Relaxed structures: Fm-3m Cu(100) on I4/mcm Hf2Si(001)

13 cells of Cu(100) on 2 of Hf2Si(001), with [05-1] along [110]; the film is strained by +1.6% and +1.6% in the plane and −2.4% along its normal. The learned potential PET-MAD placed the film on the substrate, for up to three pairs of terminations. DFT then relaxed up to 6 Å on each side of the interface, with the rest of the substrate held and the rest of the film rigid, and the same atoms of each slab alone.

The interface (Cu91Hf40Si20), relaxed in r2SCAN+rVV10:
151
Lattice="6.5379 6.5379 0 -6.5379 6.5379 0 0 0 38.4" pbc="T T F"
Si -0.002 0.005 7.244
Si -3.267 3.27 7.243
Si -0.002 6.543 7.244
Si -3.266 9.808 7.243
Hf -1.093 2.179 8.388
Hf 1.094 4.365 8.379
Hf -2.176 5.445 8.381
Hf 4.362 5.445 8.381
Hf -4.364 7.632 8.382
Hf 2.174 7.632 8.382
Hf -1.093 8.716 8.388
Hf 1.094 10.903 8.379
Si 0 0 9.693
Si -3.271 3.271 9.693
Si 3.267 3.271 9.693
Si 0 6.537 9.693
Hf 1.018 2.25 10.967
Hf -1.019 4.287 10.966
Hf -4.289 5.52 10.968
Hf 2.249 5.52 10.968
Hf -2.252 7.557 10.965
Hf 4.286 7.557 10.965
Hf 1.018 8.788 10.967
Hf -1.019 10.824 10.966
Si 0 0 12.278
Si -3.269 3.269 12.278
Si 3.269 3.269 12.278
Si 0 6.538 12.278
Hf -1.023 2.246 13.568
Hf 1.023 4.292 13.568
Hf -2.246 5.515 13.568
Hf 4.292 5.515 13.568
Hf -4.292 7.561 13.568
Hf 2.246 7.561 13.568
Hf -1.023 8.784 13.568
Hf 1.023 10.829 13.568
Si 3.27 3.269 14.844
Si 0.001 0.001 14.854
Si -3.269 3.269 14.862
Si 0 6.537 14.854
Hf 1.015 2.247 16.152
Hf -1.03 4.298 16.184
Hf -4.298 5.508 16.183
Hf 2.246 5.525 16.151
Hf -2.245 7.55 16.151
Hf 4.3 7.568 16.183
Hf 1.03 8.776 16.182
Hf -1.011 10.831 16.151
Si 0.002 0.002 17.45
Si -0.002 6.535 17.45
Si -3.264 9.808 17.374
Si 3.268 9.805 17.469
Hf -1.001 2.235 18.671
Hf 1.162 4.336 18.697
Hf 4.341 5.382 18.697
Hf -2.239 5.533 18.672
Hf 2.229 7.537 18.667
Hf -4.33 7.698 18.698
Hf -1.154 8.74 18.697
Hf 1.004 10.843 18.668
Cu -3.243 9.815 20.558
Cu 0.73 2.658 20.803
Cu 2.695 5.855 20.805
Cu -2.62 7.244 20.8
Cu -0.661 10.42 20.803
Cu 0.144 5.325 20.907
Cu 5.359 6.454 20.886
Cu -5.25 6.636 20.911
Cu -0.037 7.792 20.889
Cu -1.796 2.285 21.126
Cu -2.214 4.694 21.116
Cu 2.336 8.401 21.105
Cu 1.91 10.813 21.097
Cu 1.821 4.255 22.509
Cu 4.291 4.773 22.503
Cu -4.199 8.322 22.511
Cu -1.728 8.84 22.505
Cu -0.147 1.261 22.678
Cu -0.636 3.768 22.696
Cu -3.706 5.853 22.693
Cu -1.21 6.359 22.672
Cu 1.306 6.752 22.675
Cu 3.809 7.233 22.686
Cu 0.744 9.329 22.683
Cu 0.245 11.82 22.67
Cu -3.222 3.281 22.839
Cu -3.219 9.818 24.305
Cu -1.674 2.247 24.381
Cu 0.861 2.782 24.358
Cu -2.188 4.826 24.383
Cu 0.325 5.283 24.368
Cu 2.823 5.737 24.355
Cu 5.32 6.269 24.368
Cu -5.22 6.819 24.368
Cu -2.724 7.36 24.357
Cu -0.225 7.818 24.368
Cu 2.289 8.27 24.383
Cu -0.761 10.31 24.353
Cu 1.77 10.845 24.384
Cu -0.201 1.267 26.1
Cu -3.219 3.279 26.1
Cu -0.704 3.781 26.1
Cu 1.81 4.284 26.1
Cu 4.325 4.787 26.1
Cu -3.722 5.793 26.1
Cu -1.207 6.296 26.1
Cu 1.307 6.799 26.1
Cu 3.822 7.302 26.1
Cu -4.225 8.308 26.1
Cu -1.71 8.811 26.1
Cu 0.804 9.314 26.1
Cu 0.301 11.828 26.1
Cu -1.71 2.273 27.81
Cu 0.804 2.776 27.81
Cu -2.213 4.788 27.81
Cu 0.302 5.291 27.81
Cu 2.816 5.794 27.81
Cu 5.331 6.297 27.81
Cu -5.231 6.8 27.81
Cu -2.716 7.303 27.81
Cu -0.201 7.806 27.81
Cu 2.313 8.309 27.81
Cu -3.219 9.817 27.81
Cu -0.704 10.32 27.81
Cu 1.81 10.823 27.81
Cu -0.203 1.266 29.551
Cu -3.22 3.277 29.551
Cu -0.706 3.78 29.551
Cu 1.809 4.283 29.551
Cu 4.324 4.786 29.551
Cu -3.723 5.792 29.551
Cu -1.208 6.295 29.551
Cu 1.306 6.798 29.551
Cu 3.821 7.301 29.551
Cu -4.226 8.307 29.551
Cu -1.711 8.81 29.551
Cu 0.803 9.312 29.551
Cu 0.3 11.827 29.551
Cu -1.712 2.272 31.229
Cu 0.803 2.775 31.229
Cu -2.214 4.787 31.229
Cu 0.3 5.29 31.229
Cu 2.815 5.793 31.229
Cu 5.329 6.296 31.229
Cu -5.232 6.798 31.229
Cu -2.717 7.301 31.229
Cu -0.203 7.804 31.229
Cu 2.312 8.307 31.229
Cu -3.22 9.816 31.229
Cu -0.706 10.319 31.229
Cu 1.809 10.822 31.229

The strained slab of Fm-3m Cu(100) alone (Cu91), relaxed in r2SCAN+rVV10:
91
Lattice="6.5379 6.5379 0 -6.5379 6.5379 0 0 0 24" pbc="T T F"
Cu -1.708 2.272 6.831
Cu 0.807 2.774 6.831
Cu -2.211 4.785 6.831
Cu 0.304 5.288 6.83
Cu 2.819 5.792 6.831
Cu 5.333 6.295 6.83
Cu -5.227 6.797 6.83
Cu -2.713 7.3 6.831
Cu -0.198 7.804 6.83
Cu 2.317 8.307 6.831
Cu -3.216 9.815 6.831
Cu -0.701 10.318 6.831
Cu 1.814 10.82 6.831
Cu -0.199 1.265 8.521
Cu -3.216 3.277 8.523
Cu -0.702 3.78 8.522
Cu 1.813 4.283 8.521
Cu 4.328 4.786 8.521
Cu -3.719 5.791 8.522
Cu -1.204 6.294 8.521
Cu 1.31 6.798 8.521
Cu 3.825 7.301 8.522
Cu -4.222 8.306 8.521
Cu -1.707 8.809 8.522
Cu 0.808 9.312 8.522
Cu 0.305 11.827 8.521
Cu -1.707 2.271 10.262
Cu 0.808 2.774 10.262
Cu -2.21 4.786 10.262
Cu 0.305 5.289 10.262
Cu 2.819 5.792 10.262
Cu 5.334 6.294 10.262
Cu -5.228 6.798 10.262
Cu -2.713 7.301 10.262
Cu -0.198 7.803 10.262
Cu 2.316 8.306 10.262
Cu -3.216 9.815 10.261
Cu -0.701 10.318 10.262
Cu 1.813 10.821 10.262
Cu -0.198 1.266 12.001
Cu -3.216 3.277 12.001
Cu -0.701 3.78 12.001
Cu 1.814 4.283 12.001
Cu 4.328 4.786 12.001
Cu -3.719 5.792 12.001
Cu -1.204 6.295 12.001
Cu 1.311 6.798 12.001
Cu 3.825 7.3 12.001
Cu -4.221 8.306 12.001
Cu -1.707 8.809 12.001
Cu 0.808 9.312 12.001
Cu 0.305 11.827 12.001
Cu -1.707 2.272 13.711
Cu 0.808 2.775 13.711
Cu -2.21 4.787 13.711
Cu 0.305 5.29 13.711
Cu 2.819 5.792 13.711
Cu 5.334 6.295 13.711
Cu -5.227 6.798 13.711
Cu -2.712 7.301 13.711
Cu -0.198 7.804 13.711
Cu 2.317 8.307 13.711
Cu -3.215 9.816 13.711
Cu -0.701 10.319 13.711
Cu 1.814 10.822 13.711
Cu -0.199 1.264 15.452
Cu -3.217 3.276 15.452
Cu -0.702 3.779 15.452
Cu 1.812 4.282 15.452
Cu 4.327 4.785 15.452
Cu -3.72 5.791 15.452
Cu -1.205 6.293 15.452
Cu 1.309 6.796 15.452
Cu 3.824 7.299 15.452
Cu -4.223 8.305 15.452
Cu -1.708 8.808 15.452
Cu 0.807 9.311 15.452
Cu 0.304 11.825 15.452
Cu -1.708 2.271 17.13
Cu 0.806 2.774 17.13
Cu -2.211 4.785 17.13
Cu 0.304 5.288 17.13
Cu 2.818 5.791 17.13
Cu 5.333 6.294 17.13
Cu -5.229 6.797 17.13
Cu -2.714 7.3 17.13
Cu -0.199 7.803 17.13
Cu 2.315 8.306 17.13
Cu -3.217 9.815 17.13
Cu -0.702 10.317 17.13
Cu 1.812 10.82 17.13

The interface (Cu91Hf40Si20), relaxed in r2SCAN+rVV10:
151
Lattice="6.5379 6.5379 0 -6.5379 6.5379 0 0 0 38.4" pbc="T T F"
Si -3.263 3.272 7.158
Si -3.263 9.809 7.158
Hf -1.093 2.21 8.376
Hf 1.098 4.335 8.369
Hf -2.211 5.446 8.375
Hf 4.327 5.446 8.375
Hf -4.334 7.634 8.369
Hf 2.204 7.634 8.369
Hf -1.093 8.748 8.376
Hf 1.098 10.873 8.369
Si 0.001 0 9.568
Si -3.27 3.27 9.629
Si 3.268 3.27 9.629
Si 0.001 6.538 9.568
Hf 1.019 2.244 10.873
Hf -1.017 4.294 10.871
Hf -4.294 5.521 10.874
Hf 2.244 5.521 10.874
Hf -2.245 7.556 10.869
Hf 4.293 7.556 10.869
Hf 1.019 8.781 10.873
Hf -1.017 10.832 10.871
Si 0.001 0 12.168
Si -3.267 3.269 12.201
Si 0.001 6.538 12.168
Si -3.267 9.807 12.201
Hf -1.023 2.246 13.475
Hf 1.023 4.292 13.475
Hf -2.246 5.515 13.475
Hf 4.292 5.515 13.475
Hf -4.292 7.561 13.475
Hf 2.246 7.561 13.475
Hf -1.023 8.784 13.475
Hf 1.023 10.829 13.475
Si -3.247 3.265 14.741
Si 3.247 3.272 14.741
Si 0.013 6.567 14.76
Si -0.013 13.046 14.761
Hf 0.993 2.214 16.038
Hf -0.993 4.322 16.038
Hf -4.284 5.489 16.043
Hf -2.254 7.584 16.042
Hf 2.24 5.52 16.079
Hf 4.298 7.555 16.08
Hf 1.069 8.824 16.078
Hf -1.069 10.789 16.078
Si 0.041 6.644 17.301
Si -0.042 12.968 17.304
Si 3.168 3.233 17.352
Si -3.169 3.301 17.352
Hf -0.921 2.099 18.593
Hf 0.926 4.443 18.595
Hf -2.102 5.678 18.558
Hf -4.434 7.392 18.558
Hf 4.297 5.416 18.656
Hf 2.233 7.659 18.658
Hf -1.12 8.764 18.654
Hf 1.118 10.845 18.654
Si 2.897 3.037 19.746
Si -2.896 3.494 19.745
Cu -0.301 7.012 20.663
Cu 0.305 12.585 20.664
Cu 0.925 1.966 20.82
Cu -0.92 4.55 20.817
Cu -3.795 5.39 20.762
Cu -2.74 7.677 20.763
Cu 0.017 9.781 20.941
Cu 4.474 6.411 21.092
Cu 2.072 6.637 21.085
Cu 2.25 9.061 21.109
Cu -2.212 10.521 21.09
Cu -1.583 2.17 21.156
Cu 1.582 4.342 21.161
Cu 2.61 2.701 22.648
Cu -2.001 6.231 22.567
Cu -4.531 6.823 22.571
Cu -0.433 0.777 22.748
Cu -2.595 3.814 22.652
Cu 0.439 5.737 22.746
Cu -1.473 8.721 22.669
Cu 1.487 10.868 22.668
Cu 0.002 3.256 22.752
Cu 3.094 5.261 22.845
Cu 0.9 8.182 22.768
Cu -0.885 11.402 22.764
Cu 3.458 7.78 22.853
Cu 1.056 1.752 24.433
Cu -1.516 2.281 24.434
Cu 1.526 4.23 24.43
Cu -1.046 4.761 24.433
Cu -3.516 5.299 24.4
Cu -3.012 7.752 24.399
Cu 2.481 9.335 24.429
Cu 0.006 9.794 24.422
Cu -2.469 10.252 24.43
Cu 4.573 6.29 24.476
Cu 1.976 6.754 24.476
Cu -0.552 7.248 24.46
Cu 0.562 12.339 24.46
Cu -0.498 0.741 26.167
Cu 2.52 2.752 26.167
Cu 0.005 3.255 26.167
Cu -2.509 3.758 26.167
Cu 3.023 5.267 26.167
Cu 0.508 5.77 26.167
Cu -2.006 6.273 26.167
Cu -4.521 6.776 26.167
Cu 3.526 7.782 26.167
Cu 1.011 8.284 26.167
Cu -1.503 8.787 26.167
Cu 1.514 10.799 26.167
Cu -1.001 11.302 26.167
Cu 1.012 1.747 27.877
Cu -1.503 2.25 27.877
Cu 1.515 4.261 27.877
Cu -1 4.764 27.877
Cu -3.514 5.267 27.877
Cu 4.532 6.273 27.877
Cu 2.018 6.776 27.877
Cu -0.497 7.279 27.877
Cu -3.011 7.782 27.877
Cu 2.521 9.29 27.877
Cu 0.006 9.793 27.877
Cu -2.509 10.296 27.877
Cu 0.509 12.308 27.877
Cu -0.499 0.74 29.618
Cu 2.519 2.751 29.618
Cu 0.004 3.254 29.618
Cu -2.51 3.757 29.618
Cu 3.022 5.266 29.618
Cu 0.507 5.769 29.618
Cu -2.007 6.272 29.618
Cu -4.522 6.775 29.618
Cu 3.525 7.78 29.618
Cu 1.01 8.283 29.618
Cu -1.505 8.786 29.618
Cu 1.513 10.798 29.618
Cu -1.002 11.301 29.618
Cu 1.011 1.745 31.296
Cu -1.504 2.248 31.296
Cu 1.514 4.26 31.296
Cu -1.001 4.763 31.296
Cu -3.516 5.266 31.296
Cu 4.531 6.271 31.296
Cu 2.017 6.774 31.296
Cu -0.498 7.277 31.296
Cu -3.013 7.78 31.296
Cu 2.519 9.289 31.296
Cu 0.005 9.792 31.296
Cu -2.51 10.295 31.296
Cu 0.508 12.306 31.296

The interface (Cu91Hf40Si20), relaxed in r2SCAN+rVV10:
151
Lattice="6.5379 6.5379 0 -6.5379 6.5379 0 0 0 38.4" pbc="T T F"
Hf 1.061 2.208 7.645
Hf -1.063 4.332 7.645
Hf -4.329 5.481 7.648
Hf 2.209 5.481 7.648
Hf -2.206 7.6 7.642
Hf 4.332 7.6 7.642
Hf 1.061 8.745 7.645
Hf -1.063 10.87 7.645
Si -0.001 0 8.865
Si -3.268 3.268 8.865
Si -0.001 6.538 8.865
Si -3.268 9.806 8.865
Hf -1.027 2.243 10.123
Hf 1.025 4.297 10.12
Hf -2.242 5.51 10.121
Hf 4.296 5.51 10.121
Hf -4.295 7.565 10.121
Hf 2.243 7.565 10.121
Hf -1.027 8.781 10.123
Hf 1.025 10.835 10.12
Si -3.268 3.268 11.43
Si -6.536 6.538 11.43
Si 0.002 6.538 11.43
Si -3.268 9.806 11.43
Hf 1.023 2.246 12.73
Hf -1.023 4.292 12.73
Hf -4.292 5.515 12.73
Hf 2.246 5.515 12.73
Hf -2.246 7.561 12.73
Hf 4.292 7.561 12.73
Hf 1.023 8.784 12.73
Hf -1.023 10.829 12.73
Si -0.024 0.029 14.006
Si -3.26 3.28 14.002
Si 0.024 6.51 14.005
Si -3.277 9.796 14.003
Hf -2.218 5.521 15.324
Hf 4.264 5.507 15.313
Hf -4.319 7.556 15.323
Hf 2.274 7.57 15.313
Hf -1.008 8.75 15.268
Hf 1.009 10.865 15.268
Hf -1.05 2.274 15.368
Hf 1.051 4.265 15.368
Si -3.282 3.359 16.578
Si 0.084 6.482 16.596
Si 6.455 6.595 16.596
Si -3.254 9.718 16.578
Hf 1.013 8.842 17.676
Hf -1.012 10.773 17.676
Hf -4.398 5.628 17.816
Hf -2.138 7.451 17.817
Hf 1.083 2.179 18.034
Hf -1.083 4.361 18.034
Hf 2.324 5.369 17.961
Hf 4.215 7.709 17.962
Si 6.281 6.284 19.043
Si 0.259 6.795 19.043
Si -2.963 9.611 19.007
Si 2.964 10.006 19.006
Cu -0.862 8.688 20.015
Cu 0.863 10.931 20.015
Cu -2.976 5.335 20.261
Cu -3.564 7.745 20.261
Cu 0 3.274 20.445
Cu 1.663 8.615 20.396
Cu -1.663 11.008 20.394
Cu 2.049 6.269 20.534
Cu 4.494 6.817 20.538
Cu 0.586 0.954 20.637
Cu -2.274 2.686 20.579
Cu 2.274 3.861 20.576
Cu -0.59 5.593 20.637
Cu -4.485 6.241 22.105
Cu -2.053 6.844 22.105
Cu -2.486 9.3 22.078
Cu 0 9.811 22.09
Cu 2.486 10.323 22.08
Cu 0.44 7.338 22.156
Cu -0.439 12.284 22.157
Cu -0.963 1.745 22.336
Cu 1.565 2.296 22.302
Cu -1.564 4.252 22.303
Cu 0.964 4.803 22.333
Cu 3.496 5.281 22.267
Cu 3.042 7.804 22.268
Cu 0.554 0.708 23.922
Cu -3.055 5.297 23.911
Cu -0.553 5.84 23.922
Cu 1.989 6.328 23.945
Cu 4.549 6.756 23.945
Cu -3.483 7.789 23.911
Cu -1.019 8.326 23.895
Cu 1.479 8.827 23.893
Cu -1.479 10.796 23.893
Cu 1.019 11.297 23.896
Cu -2.551 2.773 23.953
Cu 0.001 3.274 23.977
Cu 2.552 3.775 23.952
Cu -1.006 1.765 25.651
Cu 1.509 2.268 25.651
Cu -1.508 4.28 25.651
Cu 1.006 4.782 25.651
Cu 3.521 5.285 25.651
Cu -4.526 6.291 25.651
Cu -2.011 6.794 25.651
Cu 0.503 7.297 25.651
Cu 3.018 7.8 25.651
Cu -2.514 9.309 25.651
Cu 0 9.812 25.651
Cu 2.515 10.315 25.651
Cu -0.503 12.326 25.651
Cu 0.503 0.76 27.361
Cu -2.514 2.772 27.361
Cu 0.001 3.275 27.361
Cu 2.515 3.777 27.361
Cu -3.017 5.286 27.361
Cu -0.502 5.789 27.361
Cu 2.012 6.292 27.361
Cu 4.527 6.795 27.361
Cu -3.52 7.801 27.361
Cu -1.005 8.304 27.361
Cu 1.509 8.806 27.361
Cu -1.508 10.818 27.361
Cu 1.006 11.321 27.361
Cu -1.007 1.764 29.102
Cu 1.508 2.267 29.102
Cu -1.51 4.279 29.102
Cu 1.005 4.781 29.102
Cu 3.52 5.284 29.102
Cu -4.527 6.29 29.102
Cu -2.012 6.793 29.102
Cu 0.502 7.296 29.102
Cu 3.017 7.799 29.102
Cu -2.515 9.308 29.102
Cu -0.001 9.811 29.102
Cu 2.514 10.313 29.102
Cu -0.504 12.325 29.102
Cu 0.502 0.759 30.779
Cu -2.515 2.77 30.779
Cu -0.001 3.273 30.779
Cu 2.514 3.776 30.779
Cu -3.018 5.285 30.779
Cu -0.504 5.788 30.779
Cu 2.011 6.291 30.779
Cu 4.525 6.794 30.779
Cu -3.521 7.8 30.779
Cu -1.007 8.302 30.779
Cu 1.508 8.805 30.779
Cu -1.51 10.817 30.779
Cu 1.005 11.32 30.779
